Relaxed point defects in CaY4N4 (P21/m)

Each is one defect in a periodic cell, named by the atoms that it adds and removes. Nearby atoms may have rearranged, and its site needn't be the most stable one. Unless it was free, the lattice is the bulk crystal's, which may come from another functional.

O in place of one N atom (Ca12N47OY48, net moment 4.4 μB), relaxed in r2SCAN:
108
Lattice="1.8694 0 -14.353 7.9173 -10.4445 -14.2895 -7.9173 -10.4445 14.2895" pbc="T T T"
N 8.371 -11.314 -24.336
N 7.348 -9.574 -21.481
Y 5.33 -13.055 -20.097
Y 5.331 -9.574 -20.096
Y 5.33 -6.094 -20.097
N 6.29 -11.313 -18.643
N 6.29 -7.835 -18.643
Y 4.194 -14.797 -17.388
Y 4.198 -11.319 -17.389
Y 4.198 -7.829 -17.389
Y 4.194 -4.352 -17.388
Y 7.366 -9.574 -17.258
Ca 3.227 -16.535 -14.484
Ca 3.234 -13.059 -14.48
Ca 3.236 -9.574 -14.496
Ca 3.234 -6.089 -14.48
Ca 3.227 -2.613 -14.484
Ca 6.566 -11.313 -14.164
N 1.433 -20.019 -12.755
N 1.436 -16.536 -12.754
N 1.441 -13.015 -12.757
O 1.429 -9.574 -12.794
N 1.441 -6.133 -12.757
N 1.436 -2.612 -12.754
Y 2.419 -18.278 -11.387
Y 2.434 -14.805 -11.393
Y 2.434 -4.344 -11.393
Y 5.594 -13.065 -11.259
Y 2.443 -11.349 -11.349
Y 5.588 -9.574 -11.255
Y 2.443 -7.799 -11.349
N 0.458 -11.301 -10.062
N 0.458 -7.847 -10.062
N 0.453 -18.279 -10.047
N 3.494 -16.535 -10.003
N 0.451 -14.796 -10.047
N 3.481 -13.035 -10.013
N 3.478 -9.574 -10.012
N 3.481 -6.113 -10.013
N 0.451 -4.352 -10.047
Y 1.472 -20.019 -8.537
Y 1.474 -16.538 -8.54
Y 4.456 -14.796 -8.542
Y 1.473 -13.061 -8.532
Y 4.46 -11.314 -8.538
Y 1.477 -9.574 -8.535
Y 4.46 -7.834 -8.538
Y 1.473 -6.087 -8.532
Y 1.474 -2.611 -8.54
N 2.442 -18.279 -7.17
N -0.573 -16.538 -7.19
N 2.439 -14.794 -7.169
N -0.572 -13.056 -7.191
N 2.439 -11.316 -7.166
N -0.571 -9.574 -7.187
N 2.439 -7.833 -7.166
N -0.572 -6.093 -7.191
N 2.439 -4.354 -7.169
N -0.573 -2.611 -7.19
Y 0.395 -18.278 -5.812
Y 0.392 -14.799 -5.811
Y -2.588 -13.057 -5.807
Y 0.394 -11.316 -5.812
Y -2.587 -9.574 -5.807
Y 0.394 -7.833 -5.812
Y -2.588 -6.091 -5.807
Y 0.392 -4.35 -5.811
Y 0.395 -0.87 -5.812
N -1.623 -14.794 -4.351
N -1.623 -11.313 -4.353
N -1.623 -7.835 -4.353
N -1.623 -4.354 -4.351
N 1.417 -16.538 -4.31
N 1.416 -13.053 -4.305
N 1.416 -9.574 -4.305
N 1.416 -6.095 -4.305
N 1.417 -2.61 -4.31
Y -3.721 -11.322 -3.1
Y -3.721 -7.826 -3.1
Y -0.56 -16.54 -2.964
Y -0.562 -13.056 -2.964
Y -0.555 -9.574 -2.971
Y -0.562 -6.093 -2.964
Y -0.56 -2.608 -2.964
N 0.437 -18.281 -1.594
N 0.433 -14.795 -1.596
N 0.43 -11.299 -1.569
N 0.43 -7.849 -1.569
N 0.433 -4.353 -1.596
N 0.437 -0.867 -1.594
Ca -4.693 -9.574 -0.194
Ca -1.351 -18.28 0.126
Ca -1.357 -14.792 0.123
Ca -1.354 -11.326 0.119
Ca -1.354 -7.823 0.119
Ca -1.357 -4.357 0.123
Y -5.498 -11.315 2.902
Y -2.324 -16.528 3.03
Y -2.331 -13.065 3.034
Y -2.331 -6.083 3.034
Y -2.364 -9.574 3.07
N -4.423 -13.058 4.286
N -4.395 -9.574 4.277
Y -3.461 -14.797 5.747
Y -3.464 -11.32 5.754
Y -3.464 -7.828 5.754
N -5.475 -11.314 7.119
N -6.5 -9.574 9.981
